Relaxed surfaces of MgTi2N3 (C2/m)

Miller indices refer to the conventional cell with roughly a = 5.2 Å, b = 9.0 Å, c = 5.2 Å, beta = 109.5°. A slab's termination, or an adsorbate's site, needn't be the most stable one. Unless it was free, the lattice is the bulk crystal's, which may come from another functional.

A (131) slab with H added as an adsorbate (HMg10N30Ti20), relaxed in r2SCAN with the first 36 atoms held:
61
Lattice="6.7229 0 0 2.7148 8.0571 0 0 0 23.2776" pbc="T T F"
N 5.65 0.363 6.097
N 4.368 2.937 6.083
Mg 5.039 5.021 6.08
N 2.946 5.655 6.138
N 5.824 7.084 6.148
Mg 3.71 7.712 6.079
N 1.673 1.737 6.159
N 7.121 4.334 6.154
Ti 3.741 1.007 6.279
Ti 6.386 2.348 6.292
Ti 2.348 3.698 6.293
Ti 7.755 6.369 6.275
N 3.669 0.985 8.243
N 6.426 2.358 8.232
N 2.334 3.696 8.201
N 7.747 6.354 8.199
Mg 5.726 0.318 8.285
Ti 1.682 1.593 8.305
Mg 4.371 3.032 8.278
Ti 7.007 4.384 8.335
N 5.059 5.06 8.274
Ti 3.127 5.743 8.328
Ti 5.7 7.023 8.27
N 3.758 7.709 8.286
N 5.726 7.079 10.349
N 5.737 0.363 10.419
Ti 3.716 1.013 10.389
N 1.695 1.663 10.358
Ti 6.426 2.362 10.356
N 4.421 3.004 10.429
Mg 2.381 3.693 10.38
N 7.071 4.366 10.396
Ti 5.074 5.042 10.389
N 3.076 5.718 10.382
Mg 7.766 6.39 10.397
Ti 3.721 7.721 10.421
Ti 7.005 4.329 12.433
Ti 3.157 5.69 12.439
Ti 5.749 0.449 12.469
N 3.751 1.029 12.549
Mg 1.71 1.707 12.487
N 6.399 2.372 12.497
Ti 4.451 3.062 12.464
N 5.093 5.044 12.521
Mg 5.775 7.053 12.492
N 2.399 3.724 12.575
N 7.801 6.386 12.593
N 3.736 7.726 12.554
Ti 3.754 1.12 14.481
Ti 2.384 3.699 14.491
Ti 7.865 6.322 14.476
Ti 3.66 7.788 14.48
N 3.029 5.752 14.642
N 5.759 0.307 14.651
N 1.789 1.668 14.693
Mg 6.455 2.394 14.695
N 4.338 2.994 14.657
N 7.207 4.425 14.662
Mg 5.092 5.022 14.675
N 5.779 7.095 14.866
H 5.788 7.143 15.892

A (131) slab with H added as an adsorbate (HMg10N30Ti20), relaxed in r2SCAN with the first 36 atoms held:
61
Lattice="6.7229 0 0 2.7148 8.0571 0 0 0 23.2776" pbc="T T F"
N 5.65 0.363 6.097
N 4.368 2.937 6.083
Mg 5.039 5.021 6.08
N 2.946 5.655 6.138
N 5.824 7.084 6.148
Mg 3.71 7.712 6.079
N 1.673 1.737 6.159
N 7.121 4.334 6.154
Ti 3.741 1.007 6.279
Ti 6.386 2.348 6.292
Ti 2.348 3.698 6.293
Ti 7.755 6.369 6.275
N 3.669 0.985 8.243
N 6.426 2.358 8.232
N 2.334 3.696 8.201
N 7.747 6.354 8.199
Mg 5.726 0.318 8.285
Ti 1.682 1.593 8.305
Mg 4.371 3.032 8.278
Ti 7.007 4.384 8.335
N 5.059 5.06 8.274
Ti 3.127 5.743 8.328
Ti 5.7 7.023 8.27
N 3.758 7.709 8.286
N 5.726 7.079 10.349
N 5.737 0.363 10.419
Ti 3.716 1.013 10.389
N 1.695 1.663 10.358
Ti 6.426 2.362 10.356
N 4.421 3.004 10.429
Mg 2.381 3.693 10.38
N 7.071 4.366 10.396
Ti 5.074 5.042 10.389
N 3.076 5.718 10.382
Mg 7.766 6.39 10.397
Ti 3.721 7.721 10.421
Ti 5.8 0.399 12.502
N 3.779 1.043 12.531
Mg 1.702 1.68 12.509
N 6.392 2.377 12.494
Ti 4.446 3.053 12.499
Ti 7.02 4.344 12.462
N 5.091 5.02 12.51
Ti 3.141 5.726 12.468
Mg 5.755 7.06 12.518
N 3.705 7.712 12.512
N 2.401 3.725 12.575
N 7.814 6.385 12.579
Ti 3.763 1.034 14.489
Ti 2.386 3.722 14.493
Ti 7.837 6.382 14.494
N 5.681 0.306 14.58
N 4.32 2.992 14.621
N 7.195 4.422 14.633
N 3 5.695 14.591
N 1.78 1.647 14.692
Mg 6.437 2.366 14.725
Mg 5.097 5.059 14.721
N 5.762 7.153 14.704
Ti 3.9 7.802 14.757
H 3.576 7.682 16.466

A (10-1) slab with H added as an adsorbate (HMg10N30Ti20), relaxed in r2SCAN with the first 36 atoms held:
61
Lattice="6.0187 0 0 0 8.9919 0 0 0 23.2745" pbc="T T F"
N 4.413 0 6.122
Mg 0.012 1.499 6.083
N 1.549 3.059 6.08
N 1.549 5.933 6.08
Mg 0.012 7.492 6.083
N 1.601 0 6.154
N 4.49 3.042 6.158
N 4.49 5.95 6.158
Ti 3.011 1.479 6.268
Ti 0.035 4.496 6.275
Ti 3.005 4.496 6.297
Ti 3.011 7.513 6.268
N 3.026 1.481 8.198
N 3.063 4.496 8.247
N 5.984 4.496 8.228
N 3.026 7.511 8.198
Ti 1.42 0 8.298
Ti 4.554 0 8.319
N 6.002 1.477 8.272
Ti 4.556 2.945 8.294
Mg 1.505 2.984 8.277
Mg 1.505 6.008 8.277
Ti 4.556 6.047 8.294
N 6.002 7.515 8.272
N 1.452 0 10.392
N 4.527 0 10.383
Mg 2.989 1.498 10.387
Ti 5.999 1.518 10.387
N 1.48 3.023 10.416
N 4.499 3.023 10.359
Ti 2.989 4.496 10.387
Ti 5.999 4.496 10.387
N 1.48 5.968 10.416
N 4.499 5.968 10.359
Mg 2.989 7.494 10.387
Ti 5.999 7.474 10.387
Ti 1.415 0.009 12.428
Ti 4.557 0.007 12.469
N 5.986 1.477 12.51
Ti 1.418 2.933 12.47
Mg 4.475 2.983 12.492
N 2.932 4.507 12.544
Ti 1.411 6.049 12.482
Mg 4.469 6.011 12.488
N 5.977 7.502 12.521
N 2.955 1.48 12.569
N 5.998 4.502 12.55
N 2.95 7.51 12.594
Ti 2.981 1.509 14.501
Ti 0.012 4.418 14.49
Ti 2.919 4.439 14.46
Ti 2.888 7.603 14.509
N 1.481 3.027 14.644
N 1.483 5.927 14.649
N 4.356 8.985 14.642
N 1.536 0.001 14.674
Mg 5.95 1.478 14.69
N 4.421 3.042 14.709
Mg 5.969 7.512 14.671
N 4.449 5.965 14.871
H 4.415 5.916 15.897

A (10-1) slab with H added as an adsorbate (HMg10N30Ti20), relaxed in r2SCAN with the first 36 atoms held:
61
Lattice="6.0187 0 0 0 8.9919 0 0 0 23.2745" pbc="T T F"
N 4.413 0 6.122
Mg 0.012 1.499 6.083
N 1.549 3.059 6.08
N 1.549 5.933 6.08
Mg 0.012 7.492 6.083
N 1.601 0 6.154
N 4.49 3.042 6.158
N 4.49 5.95 6.158
Ti 3.011 1.479 6.268
Ti 0.035 4.496 6.275
Ti 3.005 4.496 6.297
Ti 3.011 7.513 6.268
N 3.026 1.481 8.198
N 3.063 4.496 8.247
N 5.984 4.496 8.228
N 3.026 7.511 8.198
Ti 1.42 0 8.298
Ti 4.554 0 8.319
N 6.002 1.477 8.272
Ti 4.556 2.945 8.294
Mg 1.505 2.984 8.277
Mg 1.505 6.008 8.277
Ti 4.556 6.047 8.294
N 6.002 7.515 8.272
N 1.452 0 10.392
N 4.527 0 10.383
Mg 2.989 1.498 10.387
Ti 5.999 1.518 10.387
N 1.48 3.023 10.416
N 4.499 3.023 10.359
Ti 2.989 4.496 10.387
Ti 5.999 4.496 10.387
N 1.48 5.968 10.416
N 4.499 5.968 10.359
Mg 2.989 7.494 10.387
Ti 5.999 7.474 10.387
Ti 1.436 0 12.455
Ti 4.569 0 12.475
N 5.997 1.475 12.508
Ti 1.394 2.984 12.498
Mg 4.486 3.007 12.516
N 0.015 4.496 12.503
N 2.902 4.496 12.535
Ti 1.394 6.008 12.498
Mg 4.486 5.985 12.516
N 5.997 7.517 12.508
N 2.961 1.478 12.576
N 2.961 7.514 12.576
Ti 2.97 1.474 14.494
Ti 2.876 4.496 14.49
Ti 2.97 7.518 14.494
N 1.579 0 14.635
N 4.391 0 14.618
N 1.543 3.001 14.585
N 1.543 5.991 14.585
Mg 5.985 1.5 14.716
N 4.434 3.066 14.707
N 4.434 5.925 14.707
Mg 5.985 7.492 14.716
Ti 5.77 4.496 14.782
H 0.117 4.496 16.483
